Relaxed structures from a DFT study of N on O's site in amorphous In-Ga-Zn oxide (In:Ga:Zn = 3:1:1)

They can include metastable forms and reference structures, such as a clean host or a free molecule. Learned potentials proposed many of the starting structures, and made any amorphous part.

A periodic cell (Ga14In42NO97Zn14, charge -1), relaxed in HSE06:
168
Lattice="13.011 0 0 0 13.011 0 0 0 13.011" pbc="T T T"
Zn 0.952 8.249 0.051
O 5.067 9.758 0.205
O 12.463 9.555 0.322
In 6.202 0.802 0.388
In 1.397 2.966 0.464
O 2.626 4.721 0.749
In 11.178 3.383 0.882
Zn 6.603 8.675 0.889
Ga 3.592 10.769 0.881
O 12.823 0.257 1.008
In 4.388 3.516 0.975
In 8.818 11.213 1.033
O 6.191 5.059 1.133
In 0.322 11.292 1.155
Zn 11.075 8.638 1.296
In 7.61 3.467 1.376
O 2.265 11.879 1.497
O 9.469 4.55 1.564
O 4.884 12.337 1.573
O 10.146 1.646 1.651
O 5.867 2.325 1.776
O 7.7 12.826 1.768
O 12.949 3.137 1.885
O 1.257 7.561 1.862
O 8.057 9.478 1.856
O 10.684 11.389 1.865
O 2.714 2.258 2.031
Zn 11.386 0.276 2.223
In 2.197 5.882 2.506
O 5.841 7.72 2.539
O 3.378 9.633 2.506
In 3.233 0.315 2.618
Ga 5.754 5.909 2.752
Zn 8.844 1.121 2.985
O 4.082 5.102 2.992
O 10.803 8.661 3.136
O 0.159 10.524 3.102
O 8.014 3.033 3.34
In 6.276 12.236 3.276
In 1.58 9.003 3.422
Ga 4.809 9.001 3.385
In 1.118 2.581 3.609
In 8.065 8.856 3.834
In 10.997 10.643 3.789
In 9.759 4.118 3.936
O 1.415 4.58 3.86
O 11.419 5.287 3.947
O 6.084 10.246 3.893
O 4.702 0.288 4.142
O 8.748 6.839 4.081
O 11.797 12.756 4.058
O 1.692 0.54 4.169
Zn 10.675 7.074 4.156
O 6.203 5.313 4.428
O 8.98 10.671 4.363
O 7.775 0.249 4.461
O 9.995 2.111 4.584
O 1.717 7.203 4.562
In 0.581 11.838 4.849
In 4.431 4.306 4.972
In 0.186 5.707 5.073
O 4.32 8.554 5.095
In 7.784 2.202 5.285
O 3.183 2.624 5.274
O 1.511 10.021 5.332
O 0.016 2.513 5.505
Ga 4.471 1.272 5.632
In 11.393 1.045 5.665
In 7.628 6.173 5.743
Ga 8.381 11.782 5.707
O 8.629 4.212 5.792
O 11.933 7.334 5.774
O 7.221 8.357 5.782
O 11.803 10.601 5.802
O 5.758 2.593 6.008
In 5.628 9.817 6.125
In 2.999 7.532 6.283
O 6.609 11.684 6.277
In 1.686 1.419 6.383
O 3.647 5.509 6.437
In 0.026 9.022 6.437
O 9.856 12.718 6.427
O 0.202 12.991 6.695
O 3.462 0.372 6.9
O 0.717 5.169 6.984
O 10.923 4.794 7.217
O 8.979 10.465 7.177
Ga 10.73 10.939 7.311
O 8.137 2.051 7.354
Ga 9.503 3.602 7.378
O 6.554 5.392 7.435
O 8.98 6.797 7.392
O 10.861 2.176 7.532
In 12.537 3.553 7.538
O 1.411 8.003 7.532
In 11.066 6.783 7.624
O 3.996 10.341 7.582
In 8.224 8.698 7.768
In 2.517 4.566 7.909
O 11.364 9.071 7.944
In 6.501 3.338 7.976
O 4.323 7.551 8.017
O 1.473 2.722 8.061
O 6.387 9.535 8.178
Zn 6.62 11.502 8.205
Ga 3.531 12.037 8.209
In 9.586 0.622 8.35
Ga 5.084 5.951 8.453
O 4.512 4.143 8.746
O 11.174 12.062 8.689
Zn 0.051 12.607 8.718
O 8.557 4.046 8.94
Ga 4.622 9.149 8.948
O 1.922 11.975 9.136
O 7.987 12.502 9.116
O 5.093 12.298 9.185
In 8.071 5.97 9.39
O 2.335 5.777 9.599
O 11.907 6.955 9.583
In 1.462 7.691 9.579
O 12.374 3.746 9.672
O 8.729 7.887 9.722
Ga 11.641 8.858 9.772
O 6.334 2.523 9.932
O 6.104 6.315 9.943
Zn 6.258 0.605 9.975
O 3.303 1.895 10.095
O 3.017 9.007 10.125
O 12.812 0.963 10.153
In 1.292 2.439 10.192
O 0.328 9.379 10.159
O 9.5 1.543 10.303
Zn 11.274 2.29 10.342
Ga 4.645 2.997 10.641
O 5.399 9.311 10.658
Zn 8.195 3.041 10.835
O 10.448 9.79 10.781
In 1.845 10.75 10.875
In 12.567 5.385 10.993
In 8.62 12.076 11
O 8.08 5.006 11.492
O 1.193 4.031 11.615
In 8.811 8.641 11.615
In 5.637 11.104 11.589
Zn 3.324 0.62 11.69
In 2.72 5.574 11.729
O 0.976 6.872 11.663
N 6.733 12.819 11.673
O 4.578 4.437 11.782
Ga 3.981 8.739 11.836
O 0.209 11.741 11.877
O 3.576 11.746 11.871
In 6.054 5.985 12.006
Zn 11.531 10.799 11.958
Ga 12.871 0.564 12.151
O 1.55 1.382 12.172
O 7.966 10.41 12.193
O 11.559 1.99 12.297
O 4.166 7.005 12.3
O 4.592 1.935 12.427
O 11.182 4.908 12.435
O 10.071 12.273 12.402
Zn 9.724 1.191 12.718
O 8.067 2.284 12.728
O 7.445 7.37 12.716
O 2.437 9.546 12.696
In 9.35 5.873 12.928
O 10.2 7.716 12.895
